Relaxed point defects in BeCdSi2P4 (I-4)

Each is one defect in a periodic cell, named by the atoms that it adds and removes. Nearby atoms may have rearranged, and its site needn't be the most stable one. Unless it was free, the lattice is the bulk crystal's, which may come from another functional.

Ga in place of one Cd atom (Be6Cd5GaP24Si12, charge +1), loosely relaxed in r2SCAN:
48
Lattice="2.6878 -8.0634 -5.2333 2.6878 8.0634 -5.2333 8.0634 -2.6878 5.2333" pbc="T T T"
Cd 5.374 -2.695 -7.859
P 6.77 1.316 -6.526
P 3.98 4.048 -6.526
P 6.835 -4.119 -6.414
P 3.898 -1.274 -6.42
P 9.266 -1.232 -6.417
Be 2.701 2.675 -5.252
Be 2.714 -8.055 -5.217
Si 5.366 -5.396 -5.233
Be 8.06 -2.683 -5.229
Si 5.342 0.007 -5.247
P 9.549 -3.865 -4.063
P 6.58 -1.494 -4.063
P 9.474 1.464 -4.058
P 4.135 6.824 -4.053
P 6.639 -6.84 -4.042
P 4.053 -3.978 -3.96
P 12.073 -1.403 -3.964
P 4.115 1.473 -4.037
P 6.619 3.898 -4.026
Si 5.38 -8.054 -2.644
Ga 2.688 -5.377 -2.633
Cd 8.09 -5.342 -2.645
Si 5.354 -2.693 -2.592
Si 10.77 -2.68 -2.587
Cd 2.679 -0.014 -2.626
Cd 8.035 -0.025 -2.638
Si 5.364 2.683 -2.602
Cd 8.07 5.369 -2.606
P 9.547 -6.801 -1.216
P 6.593 -3.942 -1.209
P 4.168 -1.422 -1.192
P 9.532 -1.428 -1.206
P 1.215 1.43 -1.203
P 6.594 1.434 -1.201
P 9.579 3.921 -1.191
Si 8.072 -8.033 -0.01
Be 5.355 -5.359 -0.019
Be 10.733 -5.392 0.018
Si 2.715 -2.7 -0.018
Si 8.058 -2.683 -0.011
Be 5.395 0.005 0.009
Si 8.077 2.687 -0.017
P 9.305 -4.163 1.182
P 6.818 -1.221 1.2
P 9.326 1.212 1.175
Si 8.069 -5.393 2.583
Si 8.078 0 2.608

Ga in place of one Cd atom (Be6Cd5GaP24Si12, charge +1), relaxed in HSE06:
48
Lattice="2.6878 -8.0634 -5.2333 2.6878 8.0634 -5.2333 8.0634 -2.6878 5.2333" pbc="T T T"
Cd 5.375 -2.695 -7.859
P 6.78 1.302 -6.514
P 3.971 4.056 -6.519
P 6.838 -4.116 -6.41
P 3.894 -1.278 -6.418
P 9.267 -1.233 -6.414
Be 2.718 -8.055 -5.219
Si 5.369 -5.4 -5.234
Be 8.061 -2.681 -5.23
Si 5.335 0.005 -5.243
Be 2.7 2.674 -5.25
P 9.548 -3.863 -4.068
P 6.582 -1.495 -4.069
P 9.473 1.469 -4.061
P 4.134 6.828 -4.056
P 6.645 -6.843 -4.046
P 4.059 -3.973 -3.969
P 12.064 -1.411 -3.971
P 4.111 1.476 -4.036
P 6.62 3.893 -4.028
Si 5.385 -8.056 -2.647
Ga 2.689 -5.383 -2.63
Cd 8.088 -5.339 -2.644
Si 5.353 -2.69 -2.594
Si 10.767 -2.684 -2.585
Cd 2.678 -0.016 -2.626
Cd 8.037 -0.027 -2.637
Si 5.361 2.684 -2.602
Cd 8.07 5.368 -2.608
P 9.551 -6.799 -1.218
P 6.59 -3.938 -1.206
P 4.17 -1.42 -1.189
P 9.535 -1.43 -1.2
P 1.213 1.429 -1.201
P 6.593 1.436 -1.2
P 9.579 3.923 -1.185
Si 8.073 -8.029 -0.011
Be 5.356 -5.356 -0.02
Be 10.73 -5.392 0.016
Si 2.718 -2.699 -0.017
Si 8.057 -2.681 -0.007
Be 5.397 0.007 0.006
Si 8.078 2.684 -0.015
P 9.305 -4.166 1.176
P 6.814 -1.215 1.197
P 9.328 1.208 1.173
Si 8.066 -5.388 2.581
Si 8.079 -0.002 2.607

Ga in place of one Cd atom (Be6Cd5GaP24Si12, atomic moments summing to 0.2 μB), loosely relaxed in HSE06:
48
Lattice="2.6878 -8.0634 -5.2333 2.6878 8.0634 -5.2333 8.0634 -2.6878 5.2333" pbc="T T T"
Cd 5.373 -2.694 -7.859
Ga 5.371 2.682 -7.842
P 6.783 1.308 -6.531
P 3.956 4.063 -6.533
P 6.837 -4.122 -6.41
P 3.898 -1.27 -6.411
P 9.262 -1.223 -6.418
Be 2.702 2.683 -5.258
Be 2.707 -8.039 -5.214
Si 5.355 -5.399 -5.219
Be 8.064 -2.677 -5.234
Si 5.348 0.02 -5.243
P 9.54 -3.85 -4.058
P 6.582 -1.503 -4.075
P 9.452 1.481 -4.074
P 4.116 6.841 -4.07
P 6.646 -6.852 -4.049
P 4.038 -3.979 -3.959
P 12.089 -1.411 -3.974
P 4.11 1.491 -4.043
P 6.631 3.887 -4.047
Si 5.37 -8.057 -2.65
Cd 8.089 -5.344 -2.635
Si 5.343 -2.693 -2.597
Si 10.783 -2.672 -2.587
Cd 2.676 -0.01 -2.626
Cd 8.029 -0.024 -2.64
Si 5.375 2.692 -2.605
Cd 8.06 5.371 -2.601
P 9.549 -6.811 -1.209
P 6.582 -3.934 -1.206
P 4.164 -1.428 -1.189
P 9.534 -1.429 -1.204
P 1.206 1.436 -1.201
P 6.595 1.442 -1.194
P 9.576 3.931 -1.193
Si 8.077 -8.039 0.015
Be 5.346 -5.352 -0.025
Be 10.737 -5.4 0.021
Si 2.709 -2.707 -0.01
Si 8.052 -2.684 -0.001
Be 5.398 0.005 0.006
Si 8.079 2.7 -0.009
P 9.308 -4.176 1.172
P 6.804 -1.212 1.194
P 9.33 1.204 1.165
Si 8.048 -5.386 2.577
Si 8.071 0.001 2.605
